Relaxed point defects in Sc4C3 (I-43d)

Each is one defect in a periodic cell, named by the atoms that it adds and removes. Nearby atoms may have rearranged, and its site needn't be the most stable one. Unless it was free, the lattice is the bulk crystal's, which may come from another functional.

One interstitial C atom (C31Sc40, net moment 2 μB), relaxed in r2SCAN with the lattice free:
71
Lattice="7.2213 -0.0003 -7.2202 0 -7.2495 -7.2205 3.6107 -3.6257 -25.2708" pbc="T T T"
Sc 9.376 -9.442 -34.661
C 9.91 -7.279 -34.308
Sc 7.627 -7.6 -32.885
Sc 3.96 -10.603 -32.18
Sc 8.685 -5.108 -31.057
C 8.125 -7.272 -30.727
Sc 8.676 -9.437 -30.364
Sc 5.794 -8.751 -30.3
C 3.642 -9.09 -29.787
C 5.422 -6.378 -28.906
C 9.033 -4.542 -28.901
Sc 7.573 -6.911 -28.552
Sc 6.875 -3.996 -28.547
C 7.213 -9.077 -28.035
Sc 5.068 -8.741 -27.436
Sc 5.067 -5.821 -26.761
Sc 9.383 -5.113 -26.744
C 7.223 -5.482 -26.234
Sc 7.578 -7.615 -25.643
Sc 6.889 -3.352 -25.61
C 5.427 -8.206 -25.286
C 9.037 -2.756 -25.295
Sc 3.281 -7.63 -24.933
C 3.623 -5.491 -24.349
Sc 5.787 -5.825 -23.809
Sc 8.679 -5.097 -23.807
C 8.092 -7.241 -23.482
C 6.42 -3.712 -23.435
Sc 5.772 -8.731 -23.124
C 3.612 -9.079 -22.583
Sc 3.265 -6.916 -22.031
Sc 3.973 -4.011 -22.019
C 5.41 -6.361 -21.657
Sc 7.565 -6.91 -21.321
Sc 6.887 -4.008 -21.297
C 2.693 -7.268 -19.878
C 4.526 -3.65 -19.867
Sc 5.074 -5.807 -19.505
C 7.238 -5.445 -18.936
Sc 7.55 -7.632 -18.45
Sc 6.874 -3.284 -18.4
C 5.4 -8.153 -18.084
Sc 3.27 -7.613 -17.711
Sc 3.965 -3.299 -17.715
C 3.619 -5.452 -17.152
Sc 5.776 -5.812 -16.6
C 6.326 -3.646 -16.237
Sc 3.286 -6.904 -14.811
Sc 3.96 -3.99 -14.805
C 5.433 -6.361 -14.444
C 1.827 -4.543 -14.438
Sc 6.828 -3.981 -14.085
C 7.182 -1.772 -13.48
Sc 2.143 -2.173 -13.015
Sc 5.042 -1.464 -12.998
C 2.741 -7.246 -12.651
C 4.56 -3.651 -12.655
Sc 5.08 -5.82 -12.301
Sc 2.172 -5.101 -12.303
Sc 6.877 -3.302 -11.202
C 1.805 -2.718 -10.861
Sc 3.96 -3.283 -10.505
C 3.595 -5.45 -9.946
Sc 1.438 -5.129 -9.44
C 0.822 -7.334 -9.088
Sc 1.488 -2.128 -8.705
Sc 5.796 -1.467 -8.729
C 3.659 -1.77 -8.223
C 1.811 -5.229 -7.234
C 1.811 -3.881 -7.244
Sc 2.135 -2.133 -5.774
